Relaxed structures from a DFT study of the aqueous equilibrium [Co(NH3)5(H2O)]³⁺ + NH3 ⇌ [Co(NH3)6]³⁺ + H2O

They can include metastable forms and fragments. Learned potentials proposed many of the starting structures.

A dissolved species (1 Co, 17 H, 5 N and 1 O atoms, charge +3, singlet), relaxed in B3LYP-D4 in a continuum of water:
24
pbc="F F F"
Co 0.043 -0.051 -0.003
N 1.388 0.879 1.097
H 1 1.195 1.992
H 1.788 1.71 0.65
H 2.175 0.264 1.329
N -1.302 1.23 0.554
H -2.026 1.361 -0.16
H -1.784 0.95 1.414
H -0.897 2.155 0.73
N -1.32 -1.029 -1.038
H -1.023 -1.991 -1.235
H -2.21 -1.1 -0.535
H -1.534 -0.597 -1.943
N 0.473 1.047 -1.582
H 1.393 1.492 -1.516
H 0.5 0.466 -2.427
H -0.202 1.797 -1.765
N -0.34 -1.218 1.534
H -1.307 -1.558 1.561
H -0.165 -0.776 2.442
H 0.266 -2.042 1.481
O 1.435 -1.361 -0.563
H 2.347 -1.021 -0.596
H 1.303 -1.802 -1.421

A dissolved species (1 Co, 17 H, 5 N and 1 O atoms, charge +3, quintet), relaxed in B3LYP-D4 in a continuum of water:
24
pbc="F F F"
Co -0.062 0.024 0.042
N 0.652 -1.526 -1.182
H 1.539 -1.283 -1.634
H 0.817 -2.377 -0.634
H -0.015 -1.765 -1.922
N -1.784 -1.13 0.38
H -1.57 -2.112 0.581
H -2.324 -0.763 1.17
H -2.394 -1.116 -0.444
N -0.782 1.057 -1.641
H -1.743 0.768 -1.854
H -0.799 2.068 -1.472
H -0.22 0.893 -2.482
N 0.806 -0.778 1.796
H 1.542 -1.461 1.592
H 1.229 -0.028 2.353
H 0.117 -1.241 2.398
N 1.721 1.145 -0.234
H 2.514 0.743 0.275
H 1.992 1.192 -1.222
H 1.602 2.108 0.095
O -0.876 1.484 1.29
H -0.292 2.124 1.732
H -1.67 1.974 1.016

A dissolved species (1 Co, 17 H, 5 N and 1 O atoms, charge +3, quintet), relaxed in B3LYP-D4 in a continuum of water:
24
pbc="F F F"
Co -0.046 0.004 0.08
N 1.86 -0.284 0.916
H 1.793 -0.286 1.939
H 2.514 0.459 0.646
H 2.273 -1.177 0.626
N -0.493 -2.063 0.094
H -0.511 -2.465 -0.848
H 0.195 -2.597 0.635
H -1.408 -2.245 0.519
N -1.893 0.29 -0.9
H -1.896 1.13 -1.487
H -2.632 0.398 -0.197
H -2.147 -0.504 -1.497
N 0.942 -0.139 -1.778
H 1.394 -1.05 -1.899
H 0.292 -0.018 -2.562
H 1.667 0.579 -1.877
N 0.145 2.113 0.124
H 0.909 2.414 0.737
H -0.709 2.556 0.478
H 0.328 2.508 -0.803
O -0.897 0.126 1.965
H -0.755 0.9 2.536
H -0.924 -0.648 2.553

A dissolved species (1 Co, 17 H, 5 N and 1 O atoms, charge +3, quintet), relaxed in B3LYP-D4 in a continuum of water:
24
pbc="F F F"
Co 0.044 -0.069 -0.049
N -1.07 1.682 0.324
H -1.298 1.784 1.318
H -0.556 2.523 0.044
H -1.957 1.679 -0.189
N 0.035 -0.498 2.017
H 0.579 -1.347 2.2
H 0.45 0.261 2.568
H -0.912 -0.653 2.377
N -1.702 -1.249 -0.24
H -1.613 -2.134 0.271
H -2.536 -0.777 0.122
H -1.891 -1.492 -1.218
N 1.894 0.921 0.243
H 2.505 0.392 0.875
H 2.409 1.033 -0.636
H 1.779 1.854 0.65
N -0.023 0.52 -2.063
H -0.981 0.553 -2.426
H 0.502 -0.158 -2.625
H 0.395 1.444 -2.215
O 1.128 -1.76 -0.522
H 2.074 -1.856 -0.317
H 0.745 -2.653 -0.509

A dissolved species (1 Co, 17 H, 5 N and 1 O atoms, charge +3, quintet), relaxed in B3LYP-D4 in a continuum of water:
24
pbc="F F F"
Co -0.049 -0.04 -0.032
N 1.615 0.537 -1.209
H 2.461 0.017 -0.956
H 1.434 0.363 -2.203
H 1.834 1.533 -1.108
N 0.918 -1.862 0.436
H 0.241 -2.617 0.585
H 1.527 -2.158 -0.334
H 1.5 -1.801 1.277
N 0.724 0.962 1.645
H 0.912 0.301 2.406
H 1.606 1.441 1.438
H 0.07 1.663 2.006
N -0.958 1.733 -0.711
H -1.075 1.718 -1.729
H -1.89 1.846 -0.299
H -0.417 2.572 -0.475
N -1.665 -0.65 1.164
H -1.366 -1.049 2.06
H -2.286 0.139 1.376
H -2.223 -1.361 0.679
O -0.893 -1.085 -1.628
H -0.322 -1.447 -2.327
H -1.697 -0.756 -2.064

A dissolved species (1 Co, 17 H, 5 N and 1 O atoms, charge +3, quintet), relaxed in B3LYP-D4 in a continuum of water:
24
pbc="F F F"
Co -0.037 -0.029 -0.067
N -0.912 0.9 1.633
H -0.606 0.461 2.507
H -1.934 0.833 1.595
H -0.674 1.895 1.699
N 0.844 -1.082 -1.654
H 1.673 -1.614 -1.37
H 0.176 -1.742 -2.066
H 1.137 -0.436 -2.394
N -0.285 1.813 -1.046
H -1.274 2.072 -1.104
H 0.073 1.752 -2.005
H 0.21 2.582 -0.583
N -0.036 -1.814 1.075
H -0.959 -1.968 1.492
H 0.644 -1.78 1.842
H 0.179 -2.644 0.515
N 1.885 0.551 0.541
H 2.436 0.926 -0.237
H 2.403 -0.245 0.927
H 1.852 1.271 1.27
O -1.896 -0.651 -0.78
H -2.25 -0.302 -1.615
H -2.651 -0.75 -0.174

A dissolved species (1 Co, 17 H, 5 N and 1 O atoms, charge +3, quintet), relaxed in B3LYP-D4 in a continuum of water:
24
pbc="F F F"
Co 0.056 0.023 -0.047
N -0.921 -1.555 0.934
H -1.94 -1.463 0.87
H -0.682 -1.583 1.931
H -0.67 -2.465 0.534
N 1.866 -1.041 -0.001
H 2.67 -0.405 -0.006
H 1.945 -1.638 -0.831
H 1.956 -1.649 0.819
N 0.656 0.902 1.785
H -0.139 1.248 2.331
H 1.169 0.246 2.383
H 1.276 1.698 1.603
N -1.641 1.299 0.052
H -2.196 1.298 -0.809
H -2.268 1.03 0.817
H -1.354 2.268 0.219
N -0.688 -0.747 -1.854
H -1.662 -1.058 -1.785
H -0.635 -0.046 -2.599
H -0.129 -1.556 -2.149
O 1.089 1.505 -1.086
H 0.728 2.403 -1.18
H 1.513 1.285 -1.933

A dissolved species (1 Co, 17 H, 5 N and 1 O atoms, charge +3, quintet), relaxed in B3LYP-D4 in a continuum of water:
24
pbc="F F F"
Co -0.041 -0.023 0.058
N 1.444 -0.441 -1.369
H 1.06 -0.968 -2.16
H 1.858 0.416 -1.75
H 2.206 -1.001 -0.974
N 1.484 0.311 1.464
H 1.119 0.795 2.291
H 2.254 0.873 1.088
H 1.882 -0.581 1.779
N -0.287 -2.081 0.406
H -0.093 -2.657 -0.419
H -1.243 -2.288 0.71
H 0.345 -2.395 1.151
N -0.025 2.073 -0.287
H 0.236 2.6 0.553
H -0.951 2.408 -0.571
H 0.632 2.337 -1.028
N -1.552 -0.174 -1.415
H -1.435 0.524 -2.156
H -2.474 -0.027 -0.993
H -1.566 -1.093 -1.869
O -1.508 0.277 1.509
H -1.333 0.006 2.427
H -2.01 1.109 1.555

A dissolved species with 12 outer waters (1 Co, 41 H, 5 N and 13 O atoms, charge +3, singlet), relaxed in B3LYP-D4 in a continuum of water:
60
pbc="F F F"
Co 0.407 0.492 -0.3
N -0.54 2.188 0.002
H -0.968 2.237 0.932
H 0.122 2.963 -0.076
H -1.301 2.347 -0.673
N -1.286 -0.456 -0.409
H -1.279 -1.101 -1.211
H -2.071 0.18 -0.548
H -1.499 -1 0.429
N 0.349 0.762 -2.257
H 1.297 0.892 -2.629
H -0.207 1.572 -2.543
H -0.048 -0.06 -2.726
N 1.382 -1.2 -0.571
H 1.297 -1.569 -1.521
H 1.041 -1.93 0.067
H 2.38 -1.072 -0.388
N 0.494 0.188 1.643
H 1.325 0.627 2.057
H 0.539 -0.812 1.862
H -0.342 0.554 2.116
O 2.091 1.511 -0.259
H 2.698 1.281 -1.017
H 2.615 1.429 0.585
O -0.739 -2.125 -2.8
H -1.441 -2.324 -3.436
H -0.697 -2.913 -2.202
O -3.017 2.239 -1.688
H -3.371 3.077 -2.026
H -3.073 1.625 -2.438
O -0.02 -2.959 1.472
H -0.859 -2.595 1.859
H 0.33 -3.577 2.13
O -4.169 1.234 0.613
H -3.844 1.647 -0.223
H -4.99 1.698 0.836
O 3.25 1.32 2.12
H 3.984 0.697 2.226
H 3.573 2.184 2.48
O -2.305 -1.798 2.389
H -2.22 -0.84 2.59
H -3.072 -1.835 1.769
O -2.205 1.032 2.54
H -2.48 1.492 3.346
H -2.933 1.178 1.887
O 4.365 -1.739 -2.292
H 3.666 -2.39 -2.466
H 4.684 -1.959 -1.403
O 4.108 3.722 3.105
H 4.281 4.37 2.403
H 3.453 4.153 3.677
O 3.391 0.815 -2.458
H 4.093 1.379 -2.816
H 3.773 -0.097 -2.409
O -0.661 -4.142 -0.952
H -0.027 -4.858 -1.104
H -0.418 -3.764 -0.072
O -4.397 -1.543 0.576
H -4.354 -0.56 0.51
H -4.154 -1.864 -0.306

A dissolved species (1 Co, 18 H and 6 N atoms, charge +3, singlet), relaxed in B3LYP-D4 in a continuum of water:
25
pbc="F F F"
Co 0.001 0 0.001
N -0.831 -1.731 0.463
H -0.149 -2.483 0.598
H -1.366 -1.67 1.336
H -1.489 -2.062 -0.249
N -0.482 -0.201 -1.903
H 0.291 0.073 -2.518
H -0.72 -1.164 -2.159
H -1.283 0.377 -2.178
N -1.746 0.852 0.35
H -1.804 1.813 -0.002
H -1.983 0.894 1.346
H -2.51 0.338 -0.101
N 0.564 0.237 1.88
H 0.477 -0.617 2.441
H 1.546 0.522 1.944
H 0.025 0.959 2.368
N 0.799 1.766 -0.385
H 0.467 2.48 0.272
H 0.577 2.114 -1.323
H 1.821 1.765 -0.311
N 1.699 -0.924 -0.403
H 2.34 -0.354 -0.965
H 1.538 -1.783 -0.939
H 2.218 -1.202 0.435

A dissolved species (1 Co, 18 H and 6 N atoms, charge +3, singlet), relaxed in B3LYP-D4 in a continuum of water:
25
pbc="F F F"
Co -0.002 0.003 0.002
N 0.341 -1.923 0.281
H 1.163 -2.097 0.868
H -0.44 -2.417 0.723
H 0.521 -2.406 -0.606
N -1.024 -0.396 -1.642
H -0.508 -0.175 -2.499
H -1.891 0.15 -1.682
H -1.301 -1.379 -1.716
N -1.673 -0.154 1.045
H -2.17 0.733 1.167
H -1.499 -0.515 1.989
H -2.34 -0.801 0.613
N 1.699 0.081 -1
H 1.981 1.034 -1.252
H 1.667 -0.451 -1.875
H 2.475 -0.313 -0.458
N 0.945 0.47 1.673
H 1.054 -0.327 2.308
H 0.436 1.188 2.2
H 1.885 0.844 1.512
N -0.291 1.925 -0.353
H -1.203 2.271 -0.038
H 0.413 2.518 0.097
H -0.238 2.134 -1.356

A dissolved species (1 Co, 18 H and 6 N atoms, charge +3, singlet), relaxed in B3LYP-D4 in a continuum of water:
25
pbc="F F F"
Co 0.001 -0.001 0.001
N 1.809 0.414 -0.68
H 2.001 1.42 -0.643
H 2.556 -0.038 -0.144
H 1.945 0.134 -1.657
N 0.674 -1.554 1.022
H 0.033 -2.352 0.961
H 0.792 -1.359 2.021
H 1.58 -1.891 0.683
N -1.824 -0.32 0.687
H -2.235 0.537 1.071
H -2.47 -0.643 -0.04
H -1.861 -1.017 1.437
N -0.298 -1.225 -1.522
H -0.528 -0.737 -2.394
H 0.534 -1.79 -1.721
H -1.059 -1.889 -1.353
N 0.381 1.18 1.539
H 0.388 2.174 1.288
H 1.301 0.983 1.947
H -0.297 1.079 2.3
N -0.74 1.502 -1.044
H -1.562 1.217 -1.586
H -0.074 1.893 -1.718
H -1.046 2.282 -0.454

A dissolved species (1 Co, 18 H and 6 N atoms, charge +3, singlet), relaxed in B3LYP-D4 in a continuum of water:
25
pbc="F F F"
Co 0.003 -0.002 0
N -1.234 0.113 1.538
H -0.854 -0.29 2.401
H -1.489 1.081 1.761
H -2.116 -0.377 1.356
N 0.747 1.782 0.411
H 0.413 2.513 -0.225
H 1.77 1.785 0.338
H 0.527 2.101 1.359
N 1.381 -0.794 1.176
H 2.276 -0.965 0.708
H 1.59 -0.189 1.978
H 1.086 -1.693 1.569
N -1.421 0.809 -1.106
H -1.143 0.966 -2.08
H -2.265 0.229 -1.137
H -1.718 1.721 -0.742
N 1.175 -0.093 -1.59
H 0.731 -0.602 -2.362
H 1.403 0.836 -1.958
H 2.07 -0.561 -1.418
N -0.643 -1.82 -0.428
H 0.136 -2.457 -0.626
H -1.178 -2.25 0.333
H -1.248 -1.844 -1.256

A dissolved species (1 Co, 18 H and 6 N atoms, charge +3, singlet), relaxed in B3LYP-D4 in a continuum of water:
25
pbc="F F F"
Co -0.001 -0.001 -0.001
N -1.877 -0.421 0.459
H -1.978 -0.802 1.406
H -2.302 -1.107 -0.172
H -2.478 0.409 0.422
N -0.136 1.656 1.072
H -0.328 2.488 0.504
H 0.725 1.856 1.591
H -0.882 1.608 1.772
N 0.139 -1.655 -1.076
H 0.382 -2.479 -0.518
H 0.854 -1.583 -1.807
H -0.735 -1.884 -1.56
N -0.616 0.974 -1.606
H -0.444 0.459 -2.474
H -1.62 1.18 -1.587
H -0.142 1.877 -1.713
N 0.613 -0.976 1.605
H 0.423 -0.467 2.474
H 0.15 -1.886 1.702
H 1.619 -1.167 1.596
N 1.876 0.421 -0.455
H 1.979 0.832 -1.388
H 2.471 -0.415 -0.446
H 2.307 1.082 0.199

A dissolved species (1 Co, 18 H and 6 N atoms, charge +3, quintet), relaxed in B3LYP-D4 in a continuum of water:
25
pbc="F F F"
Co -0.029 0.01 -0.023
N 0.344 -0.603 1.984
H 0.958 -1.423 2.005
H -0.512 -0.86 2.486
H 0.804 0.134 2.528
N -2.007 0.427 0.563
H -2.053 1.092 1.342
H -2.523 -0.412 0.849
H -2.517 0.845 -0.222
N 2.036 -0.378 -0.372
H 2.402 0.135 -1.18
H 2.215 -1.373 -0.541
H 2.603 -0.101 0.436
N 0.433 2.045 0.398
H 0.37 2.247 1.401
H -0.212 2.684 -0.078
H 1.381 2.3 0.103
N -0.194 0.484 -2.068
H 0.362 1.304 -2.33
H 0.098 -0.29 -2.674
H -1.172 0.694 -2.294
N -0.618 -1.973 -0.511
H 0.127 -2.481 -0.998
H -1.439 -1.984 -1.125
H -0.858 -2.522 0.32

A dissolved species (1 Co, 18 H and 6 N atoms, charge +3, quintet), relaxed in B3LYP-D4 in a continuum of water:
25
pbc="F F F"
Co -0.024 -0.004 -0.03
N -1.753 1.025 -0.645
H -2.534 0.912 0.009
H -1.591 2.031 -0.756
H -2.064 0.666 -1.555
N 1.113 1.331 -1.236
H 1.156 2.269 -0.825
H 0.712 1.43 -2.173
H 2.081 1.015 -1.354
N 0.035 1.286 1.665
H -0.867 1.735 1.855
H 0.726 2.034 1.549
H 0.291 0.765 2.51
N 0.062 -1.436 -1.573
H -0.789 -1.38 -2.142
H 0.859 -1.295 -2.203
H 0.123 -2.394 -1.214
N 1.783 -0.837 0.73
H 2.405 -0.101 1.08
H 2.308 -1.355 0.019
H 1.61 -1.483 1.507
N -1.246 -1.369 1.051
H -2.023 -1.715 0.48
H -1.655 -0.944 1.889
H -0.715 -2.188 1.363
